Relaxed structures: P-3m1 HfS2(0001) on R-3m Sb2Te2Se(0001)

4 cells of HfS2(0001) on 3 of Sb2Te2Se(0001), with [2-1-10] along [10-10]; the film is strained by +0.2% and +0.2% in the plane and +0.1% along its normal. The learned potential PET-MAD placed the film on the substrate, for up to three pairs of terminations. DFT then relaxed up to 6 Å on each side of the interface, with the rest of the substrate held and the rest of the film rigid, and the same atoms of each slab alone.

The interface (16 Hf, 32 S, 18 Sb, 9 Se and 18 Te atoms), relaxed in r2SCAN+rVV10:
93
Lattice="0 7.273 0 -6.2986 -3.6365 0 0 0 64.8" pbc="T T F"
Te -4.194 -0.001 6.797
Te -6.294 3.635 6.797
Te -2.095 3.635 6.797
Sb -6.295 1.214 8.52
Sb -2.096 1.213 8.52
Sb -4.195 4.85 8.52
Se -6.293 -1.21 10.317
Se -4.193 2.427 10.317
Se -2.094 6.063 10.317
Sb -4.199 0 12.11
Sb 0 0 12.11
Sb -2.099 3.636 12.11
Te -4.199 -2.424 13.845
Te -2.099 1.212 13.845
Te 0 4.849 13.845
Te -2.099 -1.212 16.954
Te -4.199 2.424 16.954
Te 0 2.424 16.954
Sb -4.199 0 18.688
Sb 0 0 18.688
Sb -2.099 3.636 18.688
Se -4.199 -2.424 20.47
Se -2.099 1.212 20.47
Se 0 4.849 20.47
Sb -2.099 -1.212 22.251
Sb -4.199 2.424 22.251
Sb 0 2.424 22.251
Te -4.199 0 23.985
Te 0 0 23.985
Te -2.099 3.636 23.985
Te -4.199 -2.424 27.094
Te -2.099 1.212 27.094
Te 0 4.849 27.094
Sb -2.099 -1.212 28.829
Sb -4.199 2.424 28.829
Sb 0 2.424 28.829
Se -4.196 -0.002 30.614
Se -0.002 0.005 30.604
Se -2.104 3.632 30.606
Sb -4.2 -2.423 32.402
Sb -2.105 1.211 32.403
Sb -0.004 4.85 32.397
Te -6.288 -1.197 34.118
Te -2.105 -1.214 34.129
Te -4.21 2.411 34.124
S -3.876 -0.052 37.517
S -0.732 1.764 37.539
S -3.868 3.596 37.533
S -0.721 5.398 37.526
Hf -4.924 -1.867 38.968
Hf -1.775 -0.053 38.966
Hf -4.921 1.768 38.963
Hf -1.773 3.586 38.974
S -5.969 -0.047 40.403
S -2.827 1.765 40.401
S -5.973 3.584 40.397
S -2.825 5.408 40.404
S -3.872 -0.048 43.407
S -0.723 1.77 43.407
S -3.872 3.588 43.407
S -0.723 5.407 43.407
Hf -4.922 -1.865 44.84
Hf -1.772 -0.047 44.84
Hf -4.922 1.771 44.84
Hf -1.772 3.59 44.84
S -5.973 -0.047 46.273
S -2.824 1.772 46.273
S -5.973 3.59 46.273
S -2.824 5.408 46.273
S -3.872 -0.048 49.298
S -0.723 1.77 49.298
S -3.872 3.588 49.298
S -0.723 5.407 49.298
Hf -4.922 -1.865 50.731
Hf -1.772 -0.047 50.731
Hf -4.922 1.771 50.731
Hf -1.772 3.59 50.731
S -5.973 -0.047 52.164
S -2.824 1.772 52.164
S -5.973 3.59 52.164
S -2.824 5.408 52.164
S -3.872 -0.043 55.174
S -0.723 1.775 55.174
S -3.872 3.594 55.174
S -0.723 5.412 55.174
Hf -4.924 -1.866 56.605
Hf -1.774 -0.048 56.605
Hf -4.924 1.771 56.605
Hf -1.774 3.589 56.605
S -5.972 -0.042 58.037
S -2.822 1.776 58.037
S -5.972 3.595 58.037
S -2.822 5.413 58.037

The strained slab of P-3m1 HfS2(0001) alone (16 Hf and 32 S atoms), relaxed in r2SCAN+rVV10:
48
Lattice="0 7.273 0 -6.2986 -3.6365 0 0 0 33.6" pbc="T T F"
S -3.872 -0.049 6.556
S -0.723 1.768 6.555
S -3.871 3.585 6.554
S -0.723 5.404 6.556
Hf -4.917 -1.872 7.984
Hf -1.769 -0.053 7.99
Hf -4.918 1.765 7.99
Hf -1.767 3.584 7.988
S -5.971 -0.05 9.418
S -2.823 1.769 9.42
S -5.971 3.588 9.419
S -2.823 5.405 9.419
S -3.869 -0.046 12.416
S -0.72 1.772 12.416
S -3.869 3.59 12.416
S -0.72 5.409 12.416
Hf -4.919 -1.863 13.849
Hf -1.77 -0.045 13.849
Hf -4.919 1.773 13.849
Hf -1.77 3.591 13.849
S -5.971 -0.045 15.282
S -2.822 1.774 15.282
S -5.971 3.592 15.282
S -2.822 5.41 15.282
S -3.869 -0.046 18.307
S -0.72 1.772 18.307
S -3.869 3.59 18.307
S -0.72 5.409 18.307
Hf -4.919 -1.863 19.74
Hf -1.77 -0.045 19.74
Hf -4.919 1.773 19.74
Hf -1.77 3.591 19.74
S -5.971 -0.045 21.173
S -2.822 1.774 21.173
S -5.971 3.592 21.173
S -2.822 5.41 21.173
S -3.869 -0.041 24.182
S -0.72 1.777 24.182
S -3.869 3.596 24.182
S -0.72 5.414 24.182
Hf -4.921 -1.864 25.614
Hf -1.772 -0.046 25.614
Hf -4.921 1.773 25.614
Hf -1.772 3.591 25.614
S -5.969 -0.04 27.046
S -2.82 1.778 27.046
S -5.969 3.597 27.046
S -2.82 5.415 27.046
